Relaxed structures from a DFT study of the aqueous cleavage of the Si-N bond of Si(NH2)3-NHSiH3 (a cluster model of silicon nitride) by acid hydrolysis with H3O⁺; 3 further explicit waters

They can include metastable forms and fragments. Learned potentials proposed many of the starting structures.

The reactants' complex (19 H, 4 N, 4 O and 2 Si atoms, charge +1, singlet), relaxed in B3LYP-D4 in a continuum of water:
29
pbc="F F F"
N 1.195 -0.586 -0.573
Si 0.172 0.897 -0.909
N -0.386 1.28 0.671
N 1.081 2.118 -1.643
N -1.047 0.39 -1.975
Si -1.685 1.215 -3.369
O -1.479 -0.994 1.923
O -0.657 -2.695 -0.064
O 2.578 -0.286 1.865
O 0.733 -1.53 3.463
H 0.601 -1.435 -0.416
H 1.83 -0.804 -1.35
H -1.102 2.007 0.725
H 0.325 1.472 1.38
H 1.553 2.832 -1.093
H -2.382 -0.848 2.242
H -1.508 -0.496 -1.756
H -0.647 1.406 -4.413
H -2.222 2.554 -3.018
H -2.777 0.372 -3.911
H 1.782 -0.471 0.291
H -1.194 -0.147 1.482
H -0.128 -1.345 3.015
H -1.059 -2.209 0.695
H -0.278 -3.5 0.321
H 1.934 -0.69 2.5
H 2.638 0.646 2.125
H 1.493 2.02 -2.569
H 0.636 -1.173 4.359

The products' complex (19 H, 4 N, 4 O and 2 Si atoms, charge +1, singlet), relaxed in B3LYP-D4 in a continuum of water:
29
pbc="F F F"
N -0.645 -0.44 -1.337
Si -1.514 -0.117 0.4
N -2.409 0.204 2.112
N -1.352 -1.804 0.785
N 2.029 1.502 -0.411
Si 1.912 2.71 -1.659
O -0.356 0.95 0.884
O -2.886 0.5 -0.326
O 1.326 -2.199 1.635
O 2.066 -1.502 -0.917
H 0.308 -0.842 -1.244
H -0.546 0.418 -1.889
H -2.608 1.202 2.231
H -1.834 -0.074 2.913
H -1.939 -2.207 1.514
H 1.574 -1.514 2.274
H 2.29 0.557 -0.713
H 1.464 3.975 -1.028
H 0.895 2.239 -2.633
H 3.178 2.971 -2.396
H 2.354 -2.286 -1.406
H 0.365 -2.034 1.439
H 0.474 1.132 0.359
H 1.906 -1.81 0.01
H 2.613 1.751 0.391
H -1.27 -2.479 0.025
H -2.916 0.569 -1.29
H -3.306 -0.284 2.202
H -1.175 -1.09 -1.926

An intermediate (19 H, 4 N, 4 O and 2 Si atoms, charge +1, singlet), relaxed in B3LYP-D4 in a continuum of water:
29
pbc="F F F"
N -0.579 1.632 -0.352
Si 0.024 0.083 -0.893
N -1.176 0.189 -2.464
N 1.126 -0.023 0.75
N 1.41 -0.07 -1.925
Si 3.114 -0.225 -1.66
O -2.649 1.122 1.484
O -0.828 -1.276 -0.473
O -0.778 -0.1 3.028
O -0.557 -2.583 1.928
H -0.983 2.258 -1.047
H -1.968 1.344 0.789
H -0.972 0.965 -3.103
H -2.153 0.296 -2.172
H 0.529 0.041 1.594
H 1.633 -0.91 0.847
H -0.738 0.202 3.947
H 3.774 -0.273 -2.986
H 3.454 -1.457 -0.899
H 3.664 0.916 -0.88
H -0.706 -1.782 2.485
H -1.53 0.386 2.601
H -2.993 1.976 1.786
H -1.333 -3.146 2.075
H 1.199 -0.054 -2.923
H 1.82 0.726 0.845
H -0.676 -1.752 0.378
H -1.141 -0.67 -3.022
H 0.014 2.188 0.263

An intermediate (19 H, 4 N, 4 O and 2 Si atoms, charge +1, singlet), relaxed in B3LYP-D4 in a continuum of water:
29
pbc="F F F"
N 0.559 2.44 1.077
Si 0.074 0.653 0.372
N 1.506 0.012 1.067
N 0.11 1.277 -1.265
N -1.442 0.662 1.221
Si -2.952 -0.045 0.772
O -0.495 -3.049 1.354
O -0.359 -1.048 -0.352
O 1.192 -1.921 -2.256
O 2.448 0.478 -2.54
H 1.453 2.777 0.703
H -0.142 3.151 0.846
H 2.121 0.527 1.688
H 1.734 -0.977 1.04
H -0.515 0.82 -1.929
H -1.382 -3.097 1.745
H -1.512 1.299 2.014
H -3.241 0.133 -0.674
H -4.015 0.632 1.559
H -3.04 -1.503 1.056
H 0.653 2.45 2.099
H 0.101 -2.92 2.11
H 1.669 0.858 -2.037
H 0.21 -1.391 -1.12
H -0.418 -1.8 0.313
H 1.741 -1.119 -2.46
H 0.73 -2.137 -3.08
H 0.007 2.284 -1.386
H 3.203 0.553 -1.937

An intermediate (19 H, 4 N, 4 O and 2 Si atoms, charge +1, singlet), relaxed in B3LYP-D4 in a continuum of water:
29
pbc="F F F"
N -1.353 0.782 -1.986
Si -0.013 0.428 -1.001
N -0.88 -1.169 -0.346
N 0.865 2.073 -1.647
N -0.086 1.182 0.701
Si -1.629 2.067 1.121
O 1.945 -2.862 -0.746
O 1.397 -0.333 -1.328
O 0.267 -0.549 2.783
O 0.62 -2.675 1.429
H -2.159 0.171 -2.083
H -1.407 1.575 -2.619
H -1.051 -1.807 -1.131
H -1.802 -1.004 0.072
H 1.085 1.972 -2.645
H 0.317 2.937 -1.563
H 0.703 1.83 0.838
H -2.714 1.079 0.99
H -1.759 3.193 0.179
H -1.463 2.528 2.513
H 0.444 -1.454 2.319
H 2.891 -2.948 -0.557
H 1.571 -1.298 -1.123
H 1.47 -2.886 0.167
H 0.074 0.46 1.477
H 1.764 2.245 -1.185
H 1.076 -0.333 3.269
H -0.327 -1.739 0.36
H 0.154 -3.464 1.741

An intermediate (19 H, 4 N, 4 O and 2 Si atoms, charge +1, singlet), relaxed in B3LYP-D4 in a continuum of water:
29
pbc="F F F"
N 1.605 -1.992 0.352
Si 1.044 -0.093 0.144
N 0.617 -0.424 -1.523
N 2.593 0.417 0.664
N 0.431 1.783 -0.03
Si 0.022 2.661 1.493
O -2.052 -1.164 -1.507
O -1.673 -2.564 0.83
O -0.169 -0.308 1.264
O -2.208 1.622 -1.305
H 0.848 -2.646 0.125
H 1.873 -2.195 1.32
H 1.125 -1.175 -1.991
H 0.583 0.37 -2.163
H 3.359 -0.22 0.862
H 2.904 1.383 0.664
H 1.094 2.326 -0.597
H -1.387 2.371 1.815
H 0.199 4.105 1.219
H 0.937 2.235 2.568
H -1.969 -2.175 -0.028
H -1.069 -0.972 -1.586
H -2.309 -1.585 -2.342
H 2.405 -2.254 -0.234
H -2.477 -2.656 1.363
H -0.686 -1.147 1.243
H -0.45 1.755 -0.585
H -2.318 0.647 -1.38
H -2.869 1.898 -0.652

An intermediate (19 H, 4 N, 4 O and 2 Si atoms, charge +1, singlet), relaxed in B3LYP-D4 in a continuum of water:
29
pbc="F F F"
N -2.202 0.124 -1.156
Si -0.588 0.242 0.217
N 0.882 0.234 1.276
N 0.182 1.172 -1.061
N -1.734 0.914 1.336
Si -1.466 1.431 2.963
O 1.081 -0.54 -3.056
O -0.528 -1.463 0.078
O 1.551 -2.292 -1.259
O 3.063 -0.915 0.194
H -1.909 -0.286 -2.049
H -2.988 -0.441 -0.82
H 0.798 -0.337 2.118
H 1.204 1.157 1.573
H -0.396 1.81 -1.607
H 0.772 0.134 -2.373
H -2.695 1.05 1.025
H -0.462 2.522 3.07
H -1.004 0.333 3.854
H -2.763 1.938 3.482
H -2.591 1.046 -1.377
H 1.864 -0.151 -3.475
H 2.262 -0.442 0.636
H 0.706 -2.103 -0.724
H -1.321 -1.923 -0.23
H 2.287 -1.821 -0.678
H 1.441 -1.678 -2.08
H 1.028 1.669 -0.783
H 3.525 -1.384 0.906

An intermediate (19 H, 4 N, 4 O and 2 Si atoms, charge +1, singlet), relaxed in B3LYP-D4 in a continuum of water:
29
pbc="F F F"
N 0.098 1.522 0.08
Si 0.491 -0.238 0.221
N -0.957 -0.678 -1.062
N 1.712 0.087 1.731
N 1.759 -0.297 -1.01
Si 2.654 -1.68 -1.483
O -0.985 -0.172 1.659
O 0.618 -1.902 0.674
O -3.284 0.944 1.036
O -2.245 2.268 -1.079
H 0.847 2.046 -0.374
H -1.331 2.031 -0.7
H -1.903 -0.667 -0.671
H -0.828 -1.595 -1.5
H 2.325 0.885 1.544
H 1.225 0.284 2.61
H -3.94 0.292 0.744
H 1.81 -2.796 -1.996
H 3.499 -2.258 -0.399
H 3.571 -1.276 -2.585
H -3.043 1.463 0.224
H -1.879 0.244 1.445
H -1.163 -1.048 2.034
H -2.308 3.233 -1.021
H 1.987 0.562 -1.507
H 2.317 -0.721 1.902
H -0.037 -2.519 0.325
H -0.951 0.005 -1.824
H -0.058 1.98 0.98

An intermediate (19 H, 4 N, 4 O and 2 Si atoms, charge +1, singlet), relaxed in B3LYP-D4 in a continuum of water:
29
pbc="F F F"
N 0.543 1.553 -0.005
Si 0.332 -0.4 0.025
N -1.083 -0.242 -1.374
N 0.031 -2.367 -0.111
N 1.555 -0.608 1.307
Si 3.24 -0.801 1.067
O -1.03 -0.252 1.117
O 1.519 -0.451 -1.242
O -3.005 1.583 0.925
O -1.946 2.656 -1.346
H 1.481 1.802 -0.327
H -0.122 2.076 -0.588
H -1.935 -0.75 -1.119
H -0.771 -0.607 -2.277
H -0.496 -2.687 0.706
H -0.477 -2.71 -0.933
H -2.473 2.353 -0.565
H 3.871 -0.966 2.408
H 3.91 0.36 0.415
H 3.607 -2.003 0.266
H -3.845 1.108 0.839
H -2.311 0.876 1.012
H -0.802 -0.296 2.056
H -2.589 2.824 -2.051
H 1.258 -0.597 2.281
H 0.924 -2.87 -0.093
H 1.548 -1.241 -1.796
H -1.382 0.731 -1.542
H 0.448 1.924 0.944

An intermediate (19 H, 4 N, 4 O and 2 Si atoms, charge +1, singlet), relaxed in B3LYP-D4 in a continuum of water:
29
pbc="F F F"
N 0.002 1.186 1.378
Si -0.075 0.654 -0.488
N -0.159 0.177 -2.386
N -0.559 2.495 -0.989
N 0.448 -1.155 -0.04
Si 2.163 -1.624 -0.281
O 1.587 1.047 -0.756
O -1.736 0.302 -0.362
O -0.212 -1.274 2.531
O -2.603 -1.48 1.598
H -0.826 1.728 1.643
H 0.816 1.747 1.645
H 0.714 0.377 -2.886
H -0.366 -0.815 -2.536
H -0.127 2.793 -1.869
H -1.572 2.612 -1.092
H 0.222 -1.311 1.015
H 3.008 -0.897 0.684
H 2.57 -1.423 -1.685
H 2.224 -3.076 0.026
H -2.743 -2.366 1.232
H 0.268 -1.887 3.105
H 2.016 1.681 -0.168
H -1.69 -1.513 2.048
H -0.173 -1.827 -0.506
H -0.257 3.186 -0.294
H -2.037 -0.353 0.309
H -0.905 0.679 -2.877
H 0.001 0.336 2.002

An intermediate (19 H, 4 N, 4 O and 2 Si atoms, charge +1, singlet), relaxed in B3LYP-D4 in a continuum of water:
29
pbc="F F F"
N 0.166 -0.095 -1.695
Si -0.619 -0.074 0.115
N 0.968 0.57 0.711
N -0.005 -1.928 0.402
N -1.287 1.799 -0.3
Si -2.094 2.642 1.071
O -1.293 -0.017 1.707
O -2.043 -0.691 -0.68
O 3.13 -1.087 0.631
O 2.411 -2.007 -1.822
H -0.551 -0.28 -2.401
H 0.607 0.793 -1.953
H 1.347 1.351 0.174
H 2.337 -0.452 0.691
H 0.493 -2.006 1.292
H 0.629 -2.299 -0.314
H -1.944 1.724 -1.086
H -1.136 2.786 2.181
H -2.461 3.991 0.57
H -3.323 1.912 1.428
H 2.789 -1.744 -0.943
H 3.916 -0.522 0.659
H -2.115 -0.501 1.855
H 2.417 -2.975 -1.829
H -0.522 2.389 -0.65
H -0.802 -2.569 0.446
H -2.825 -0.788 -0.121
H 0.911 0.893 1.677
H 0.9 -0.813 -1.817
